Relaxed structures: R3m BaTiO3(11-20) on P213 OsSi(110)

3 cells of BaTiO3(11-20) on 2 of OsSi(110), with [0001] along [1-10]; the film is strained by −3.1% and −3.4% in the plane and +1.9% along its normal. The learned potential PET-MAD placed the film on the substrate, for up to three pairs of terminations. DFT then relaxed up to 6 Å on each side of the interface, with the rest of the substrate held and the rest of the film rigid, and the same atoms of each slab alone.

The interface (21 Ba, 63 O, 56 Os, 56 Si and 21 Ti atoms), relaxed in r2SCAN+rVV10:
217
Lattice="0 6.7093 0 -9.4883 0 0 0 0 57.6" pbc="T T F"
Si -6.626 3.384 6.836
Si -1.882 3.384 6.836
Os -8.927 2.669 7.398
Os -4.183 2.669 7.398
Si -7.579 0.673 7.463
Si -2.835 0.673 7.463
Os -5.261 0.17 8.171
Os -0.517 0.17 8.171
Os -7.592 5.117 8.211
Os -2.848 5.117 8.211
Si -5.136 4.556 8.795
Si -0.392 4.556 8.795
Os -6.537 2.534 9.074
Os -1.793 2.534 9.074
Si -9.061 1.802 9.613
Si -4.317 1.802 9.613
Si -6.682 6.692 10.078
Si -1.938 6.692 10.078
Si -7.507 3.993 10.692
Si -2.763 3.993 10.692
Os -8.917 5.882 10.676
Os -4.173 5.882 10.676
Os -7.691 1.683 11.534
Os -2.947 1.683 11.534
Os -5.323 3.368 11.522
Os -0.579 3.368 11.522
Si -5.153 1.099 12.344
Si -0.409 1.099 12.344
Os -6.522 5.872 12.344
Os -1.778 5.872 12.344
Si -9.079 5.032 12.922
Si -4.335 5.032 12.922
Si -6.707 3.355 13.443
Si -1.963 3.355 13.443
Si -7.525 0.578 14.021
Si -2.781 0.578 14.021
Os -8.894 2.515 14.021
Os -4.15 2.515 14.021
Os -5.338 0 14.861
Os -0.594 0 14.861
Os -7.71 5.032 14.858
Os -2.966 5.032 14.858
Os -6.522 2.517 15.698
Os -1.778 2.517 15.698
Si -5.153 4.454 15.698
Si -0.409 4.454 15.698
Si -9.079 1.677 16.276
Si -4.335 1.677 16.276
Si -6.707 0 16.797
Si -1.963 0 16.797
Si -7.525 3.933 17.376
Si -2.781 3.933 17.376
Os -8.894 5.869 17.376
Os -4.15 5.869 17.376
Os -7.71 1.677 18.213
Os -2.966 1.677 18.213
Os -5.338 3.355 18.216
Os -0.594 3.355 18.216
Si -5.153 1.099 19.053
Si -0.409 1.099 19.053
Os -6.522 5.872 19.053
Os -1.778 5.872 19.053
Si -9.079 5.032 19.631
Si -4.335 5.032 19.631
Si -6.707 3.355 20.152
Si -1.963 3.355 20.152
Si -7.525 0.578 20.73
Si -2.781 0.578 20.73
Os -8.894 2.515 20.73
Os -4.15 2.515 20.73
Os -5.338 0 21.57
Os -0.594 0 21.57
Os -7.71 5.032 21.568
Os -2.966 5.032 21.568
Os -6.522 2.517 22.407
Os -1.778 2.517 22.407
Si -5.153 4.454 22.407
Si -0.409 4.454 22.407
Si -9.079 1.677 22.986
Si -4.335 1.677 22.986
Si -6.707 0 23.507
Si -1.963 0 23.507
Si -7.525 3.933 24.085
Si -2.781 3.933 24.085
Os -8.894 5.869 24.085
Os -4.15 5.869 24.085
Os -7.697 1.672 24.922
Os -2.947 1.668 24.898
Os -5.309 3.337 24.907
Os -0.571 3.344 24.943
Os -6.563 5.836 25.724
Os -1.805 5.86 25.735
Si -5.126 1.034 25.758
Si -0.38 1.052 25.791
Si -4.325 5.032 26.373
Si -9.068 5.054 26.377
Si -6.694 3.325 26.789
Si -1.875 3.295 26.887
Os -4.037 2.506 27.358
Os -8.844 2.423 27.491
Si -7.499 0.492 27.626
Si -2.769 0.507 27.552
Os -5.231 6.687 28.087
Os -0.558 6.566 28.223
Os -7.612 4.893 28.271
Os -2.921 4.917 28.266
Os -6.381 2.579 28.982
Si -0.389 4.416 29.106
Os -1.685 2.499 29.153
Si -5.242 4.65 29.384
Si -4.324 1.63 29.489
Si -9.139 1.427 29.653
O -3.218 1.498 30.738
O -5.044 5.288 30.943
O -8.184 1.249 30.99
Ba -2.542 5.622 31.738
Ba -5.765 1.089 32.23
O -1.011 1.111 32.317
Ba -8.885 3.428 32.333
O -7.377 5.592 32.34
O -4.14 3.36 32.432
Ti -8.85 0.103 32.523
Ti -2.613 2.193 32.499
Ti -5.666 4.532 32.538
O -1.76 3.399 33.649
O -0.27 5.618 33.648
O -3.37 1.077 33.699
O -6.562 3.3 33.666
O -8.117 1.128 33.79
O -4.965 5.626 33.774
Ba -1.002 1.137 35.247
O -5.723 1.157 35.178
O -8.886 3.401 35.153
Ba -4.14 3.373 35.243
Ti -1.025 4.494 35.218
O -2.579 5.622 35.21
Ti -7.312 2.262 35.287
Ba -7.332 5.615 35.27
Ti -4.159 6.705 35.292
O -8.094 1.165 36.623
O -3.36 1.152 36.649
O -6.516 3.395 36.639
O -1.769 3.386 36.583
O -4.942 5.627 36.625
O -0.196 5.631 36.629
Ba -5.748 1.139 38.108
O -0.951 1.183 38.113
Ti -2.629 2.209 38.105
Ba -8.911 3.375 38.108
O -4.114 3.42 38.113
Ti -5.792 4.445 38.105
Ba -2.586 5.612 38.108
O -7.277 5.656 38.113
Ti -8.954 6.682 38.105
O -3.335 1.183 39.521
O -6.498 3.419 39.521
O -0.172 5.656 39.521
O -8.08 1.185 39.587
O -1.755 3.422 39.587
O -4.917 5.658 39.587
Ba -1.004 1.139 40.99
O -5.696 1.183 40.995
Ti -7.373 2.209 40.987
O -8.858 3.42 40.995
Ba -4.167 3.375 40.99
Ti -1.048 4.445 40.987
Ba -7.33 5.612 40.99
O -2.533 5.656 40.995
Ti -4.21 6.682 40.987
O -8.079 1.183 42.403
O -1.754 3.419 42.403
O -4.916 5.656 42.403
O -3.336 1.185 42.469
O -6.499 3.422 42.469
O -0.173 5.658 42.469
Ba -5.748 1.139 43.871
O -0.951 1.183 43.877
Ti -2.629 2.209 43.868
Ba -8.911 3.375 43.871
O -4.114 3.42 43.877
Ti -5.792 4.445 43.868
Ba -2.586 5.612 43.871
O -7.277 5.656 43.877
Ti -8.954 6.682 43.868
O -3.335 1.183 45.284
O -6.498 3.419 45.284
O -0.172 5.656 45.284
O -8.08 1.185 45.35
O -1.755 3.422 45.35
O -4.917 5.658 45.35
O -5.71 1.177 46.748
Ba -0.976 1.178 46.721
O -8.873 3.414 46.748
Ba -4.138 3.414 46.721
O -2.547 5.65 46.748
Ba -7.301 5.651 46.721
Ti -4.13 0.087 46.756
Ti -7.292 2.324 46.756
Ti -0.967 4.56 46.756
O -8.104 1.151 48.144
O -1.778 3.388 48.144
O -4.941 5.624 48.144
O -3.397 1.098 48.218
O -6.56 3.334 48.218
O -0.234 5.571 48.218
Ti -8.772 0.213 49.543
Ti -2.447 2.45 49.543
Ti -5.609 4.686 49.543
O -1.06 1.05 49.666
O -4.223 3.286 49.666
O -7.386 5.523 49.666
Ba -5.716 1.178 49.786
Ba -8.879 3.415 49.786
Ba -2.553 5.651 49.786
O -8.085 1.182 50.833
O -1.76 3.419 50.833
O -4.922 5.655 50.833

The strained slab of R3m BaTiO3(11-20) alone (21 Ba, 63 O and 21 Ti atoms), relaxed in r2SCAN+rVV10:
105
Lattice="0 6.7093 0 -9.4883 0 0 0 0 33.6" pbc="T T F"
O -8.096 1.158 6.97
O -1.77 3.394 6.97
O -4.933 5.631 6.969
Ba -5.734 1.143 8.027
Ba -8.897 3.38 8.027
Ba -2.572 5.616 8.027
O -1.08 1.015 8.13
O -4.243 3.251 8.13
O -7.405 5.488 8.13
Ti -8.787 0.18 8.242
Ti -2.462 2.416 8.242
Ti -5.624 4.653 8.242
O -3.418 1.062 9.576
O -6.581 3.298 9.576
O -0.255 5.534 9.576
O -8.126 1.113 9.654
O -1.801 3.349 9.654
O -4.963 5.586 9.654
Ti -4.138 0.061 11.04
O -5.736 1.135 11.041
Ti -7.301 2.298 11.04
O -8.899 3.372 11.041
Ti -0.975 4.534 11.04
O -2.573 5.608 11.041
Ba -0.99 1.148 11.06
Ba -4.153 3.384 11.06
Ba -7.315 5.62 11.06
O -8.098 1.149 12.475
O -3.353 1.153 12.476
O -6.515 3.39 12.476
O -1.773 3.385 12.475
O -4.936 5.622 12.475
O -0.19 5.626 12.475
Ba -5.742 1.146 13.911
O -0.944 1.191 13.917
Ti -2.622 2.216 13.909
Ba -8.904 3.382 13.911
O -4.107 3.427 13.917
Ti -5.785 4.453 13.909
Ba -2.579 5.619 13.911
O -7.27 5.664 13.917
Ti -8.947 6.689 13.909
O -3.328 1.19 15.324
O -6.491 3.427 15.324
O -0.165 5.663 15.324
O -8.073 1.193 15.39
O -1.748 3.429 15.39
O -4.91 5.665 15.39
Ba -0.997 1.146 16.793
O -5.689 1.191 16.799
Ti -7.366 2.216 16.79
O -8.851 3.427 16.799
Ba -4.16 3.382 16.793
Ti -1.041 4.453 16.79
Ba -7.323 5.619 16.793
O -2.526 5.664 16.799
Ti -4.203 6.689 16.79
O -8.072 1.19 18.206
O -1.747 3.427 18.206
O -4.909 5.663 18.206
O -3.329 1.193 18.272
O -6.492 3.429 18.272
O -0.166 5.665 18.272
Ba -5.742 1.146 19.675
O -0.944 1.191 19.68
Ti -2.622 2.216 19.672
Ba -8.904 3.382 19.675
O -4.107 3.427 19.68
Ti -5.785 4.453 19.672
Ba -2.579 5.619 19.675
O -7.27 5.664 19.68
Ti -8.947 6.689 19.672
O -3.328 1.19 21.088
O -6.491 3.427 21.088
O -0.165 5.663 21.088
O -8.073 1.193 21.154
O -1.748 3.429 21.154
O -4.91 5.665 21.154
Ba -0.969 1.185 22.524
Ba -4.131 3.422 22.524
Ba -7.294 5.658 22.524
Ti -4.123 0.095 22.56
O -5.703 1.185 22.552
Ti -7.285 2.331 22.56
O -8.866 3.421 22.552
Ti -0.96 4.568 22.56
O -2.541 5.657 22.552
O -8.097 1.159 23.948
O -1.771 3.395 23.948
O -4.934 5.631 23.948
O -3.39 1.106 24.022
O -6.553 3.342 24.022
O -0.227 5.578 24.022
Ti -8.765 0.221 25.347
Ti -2.44 2.457 25.347
Ti -5.602 4.694 25.347
O -1.053 1.057 25.47
O -4.216 3.294 25.47
O -7.378 5.53 25.47
Ba -5.709 1.186 25.59
Ba -8.872 3.422 25.59
Ba -2.546 5.659 25.59
O -8.078 1.19 26.636
O -1.753 3.426 26.636
O -4.915 5.662 26.636
